Relaxed surfaces of HfN5Sc4 (I4/mmm)

Miller indices refer to the conventional cell with roughly a = 3.2 Å, c = 22.6 Å. A slab's termination, or an adsorbate's site, needn't be the most stable one. Unless it was free, the lattice is the bulk crystal's, which may come from another functional.

A (001) slab with O added as an adsorbate (4 Hf, 20 N, 1 O and 16 Sc atoms), relaxed in r2SCAN with the first 24 atoms held:
41
Lattice="6.365 0 0 0 6.365 0 0 0 24.0559" pbc="T T F"
Sc 0 0 6.316
Sc 3.183 0 6.316
N 1.591 1.591 6.303
N 4.774 1.591 6.303
Sc 0 3.183 6.316
Sc 3.183 3.183 6.316
N 1.591 4.774 6.303
N 4.774 4.774 6.303
N 0 0 8.497
N 3.183 0 8.497
Sc 1.591 1.591 8.486
Sc 4.774 1.591 8.486
N 0 3.183 8.497
N 3.183 3.183 8.497
Sc 1.591 4.774 8.486
Sc 4.774 4.774 8.486
Sc 0 0 10.695
Sc 3.183 0 10.695
Sc 0 3.183 10.695
Sc 3.183 3.183 10.695
N 1.591 1.591 10.787
N 4.774 1.591 10.787
N 1.591 4.774 10.787
N 4.774 4.774 10.787
N 3.183 0.024 13.013
N 0 3.184 12.996
N 3.183 3.158 13.013
Hf 1.564 4.774 13.015
Hf 4.801 4.774 13.015
N 0 6.363 12.996
Hf 1.558 1.591 13.08
Hf 4.807 1.591 13.08
N 1.716 4.774 15.068
N 4.649 4.774 15.068
N 1.612 1.591 15.227
N 4.753 1.591 15.227
Sc 3.183 3.187 15.239
Sc 3.183 6.361 15.239
Sc 0 3.343 15.626
Sc 0 6.205 15.626
O 0 4.774 16.95

A (001) slab (4 Hf, 20 N and 16 Sc atoms), relaxed in r2SCAN with the first 24 atoms held:
40
Lattice="6.365 0 0 0 6.365 0 0 0 24.0559" pbc="T T F"
Sc 0 0 6.316
Sc 3.183 0 6.316
N 1.591 1.591 6.303
N 4.774 1.591 6.303
Sc 0 3.183 6.316
Sc 3.183 3.183 6.316
N 1.591 4.774 6.303
N 4.774 4.774 6.303
N 0 0 8.497
N 3.183 0 8.497
Sc 1.591 1.591 8.486
Sc 4.774 1.591 8.486
N 0 3.183 8.497
N 3.183 3.183 8.497
Sc 1.591 4.774 8.486
Sc 4.774 4.774 8.486
Sc 0 0 10.695
Sc 3.183 0 10.695
Sc 0 3.183 10.695
Sc 3.183 3.183 10.695
N 1.591 1.591 10.787
N 4.774 1.591 10.787
N 1.591 4.774 10.787
N 4.774 4.774 10.787
N 0 0 13.022
N 3.183 0 13.023
Hf 1.591 1.591 12.986
Hf 4.774 1.591 12.986
N 0 3.182 13.022
N 3.183 3.183 13.023
Hf 1.591 4.774 12.986
Hf 4.774 4.774 12.986
Sc 3.183 0.001 15.216
N 1.592 1.591 15.216
N 4.773 1.591 15.216
Sc 0 3.184 15.216
Sc 3.183 3.182 15.216
N 1.591 4.774 15.217
N 4.774 4.774 15.217
Sc 0 6.364 15.216
